Relaxed structures: VRh

The outermost plane of Rh on both faces of a (001) film of VRh was replaced by Ru, Pd or Ir. The film has 12 atoms in its cell. They relaxed, at the in-plane lattice that an earlier step gave it.

A (001) film of VRh, about 13 Å thick (on the ordered crystal's own axes), relaxed in PBEsol (Quantum ESPRESSO):
12
Lattice="4.4804 0 0 0 2.739 0 0 0 24.0787" pbc="T T F"
Rh 3.175 1.37 6.681
V 0.879 0 6.791
V 3.835 0 8.782
Rh 1.556 1.37 8.798
V 2.373 0 10.824
Rh 0.093 1.37 11.089
Rh 2.45 1.37 12.99
V 0.17 0 13.254
V 3.189 0 15.297
Rh 0.987 1.37 15.28
V 1.664 0 17.287
Rh 3.849 1.37 17.397

A (001) film of VRh, about 13 Å thick (on the ordered crystal's own axes), with Ru for the outermost Rh, relaxed in PBEsol (Quantum ESPRESSO):
12
Lattice="4.4804 0 0 0 2.739 0 0 0 23.7687" pbc="T T F"
Ru 3.21 1.37 6.543
V 0.926 0 6.602
V 3.879 0 8.635
Rh 1.593 1.37 8.646
V 2.385 0 10.671
Rh 0.107 1.37 10.93
Rh 2.437 1.37 12.839
V 0.159 0 13.098
V 3.145 0 15.134
Rh 0.95 1.37 15.122
V 1.617 0 17.167
Ru 3.814 1.37 17.225

A (001) film of VRh, about 13 Å thick (on the ordered crystal's own axes), with Pd for the outermost Rh, relaxed in PBEsol (Quantum ESPRESSO):
12
Lattice="4.4804 0 0 0 2.739 0 0 0 23.7687" pbc="T T F"
Pd 3.135 1.37 6.431
V 0.845 0 6.665
Rh 1.56 1.37 8.641
V 3.828 0 8.651
V 2.392 0 10.665
Rh 0.114 1.37 10.934
Rh 2.429 1.37 12.835
V 0.151 0 13.103
V 3.195 0 15.118
Rh 0.983 1.37 15.127
V 1.698 0 17.104
Pd 3.888 1.37 17.338

A (001) film of VRh, about 13 Å thick (on the ordered crystal's own axes), with Ir for the outermost Rh, relaxed in PBEsol (Quantum ESPRESSO):
12
Lattice="4.4804 0 0 0 2.739 0 0 0 23.7687" pbc="T T F"
V 0.961 0 6.576
Ir 3.239 1.37 6.551
V 3.853 0 8.636
Rh 1.562 1.37 8.643
V 2.374 0 10.672
Rh 0.097 1.37 10.929
Rh 2.446 1.37 12.839
V 0.169 0 13.097
V 3.171 0 15.133
Rh 0.981 1.37 15.126
V 1.582 0 17.193
Ir 3.784 1.37 17.218
